Relaxed crystal structures

Sr(BF4)2 (I4/m), relaxed in r2SCAN+rVV10:
{"group": "I4/m", "cell": {"a": 6.137, "c": 8.987}, "sites": [["Sr", "2a", 0, 0, 0], ["B", "4d", 0, 0.5, 0.25], ["F", "16i", 0.0632, 0.3251, 0.1599]]}

Sr(BF4)2 (Fm-3m), relaxed in r2SCAN+rVV10:
{"group": "Fm-3m", "cell": {"a": 8.964}, "sites": [["Sr", "4a", 0, 0, 0], ["B", "8c", 0.25, 0.25, 0.25], ["F", "32f", 0.1599, 0.1599, 0.1599]]}

Ca(BF4)2 (I4/m), relaxed in r2SCAN+rVV10:
{"group": "I4/m", "cell": {"a": 5.918, "c": 8.664}, "sites": [["Ca", "2a", 0, 0, 0], ["B", "4d", 0, 0.5, 0.25], ["F", "16i", 0.0642, 0.3183, 0.1565]]}

Sr(BF4)2 (I4/m), relaxed in r2SCAN:
{"group": "I4/m", "cell": {"a": 6.224, "c": 9.017}, "sites": [["Sr", "2a", 0, 0, 0], ["B", "4d", 0, 0.5, 0.25], ["F", "16i", 0.0523, 0.324, 0.1603]]}

Mg(BF4)2 (P1), relaxed in r2SCAN+rVV10:
{"group": "P1", "cell": {"a": 4.807, "b": 4.618, "c": 5.459, "alpha": 106.89, "beta": 89.81, "gamma": 100.32}, "sites": [["Mg", "1a", 0, 0, 0], ["B", "1a", 0.4421, 0.6357, 0.1697], ["B", "1a", 0.0408, 0.3513, 0.5938], ["F", "1a", 0.3675, 0.3082, 1.0717], ["F", "1a", 0.6168, 0.7449, 0.992], ["F", "1a", 0.1839, 0.7479, 1.1688], ["F", "1a", 0.5713, 0.7242, 0.4032], ["F", "1a", -0.1032, 0.2455, 0.3486], ["F", "1a", 0.8762, 1.2264, 0.7711], ["F", "1a", 0.2971, 0.269, 0.5812], ["F", "1a", 1.0608, 0.6759, 0.6818]]}

MgAl2F8 (C222), relaxed in r2SCAN+rVV10:
{"group": "C222", "cell": {"a": 5.003, "b": 11.619, "c": 5.059}, "sites": [["Mg", "2a", 0, 0, 0], ["Al", "4k", 0.25, 0.25, 0.7485], ["F", "8l", 0.1725, 0.0999, 0.7635], ["F", "4g", 0, 0.276, 0], ["F", "4h", 0, 0.2752, 0.5]]}

Ba(BF4)2 (I4/m), relaxed in r2SCAN+rVV10:
{"group": "I4/m", "cell": {"a": 6.39, "c": 9.386}, "sites": [["Ba", "2a", 0, 0, 0], ["B", "4d", 0, 0.5, 0.25], ["F", "16i", 0.0653, 0.3336, 0.1637]]}
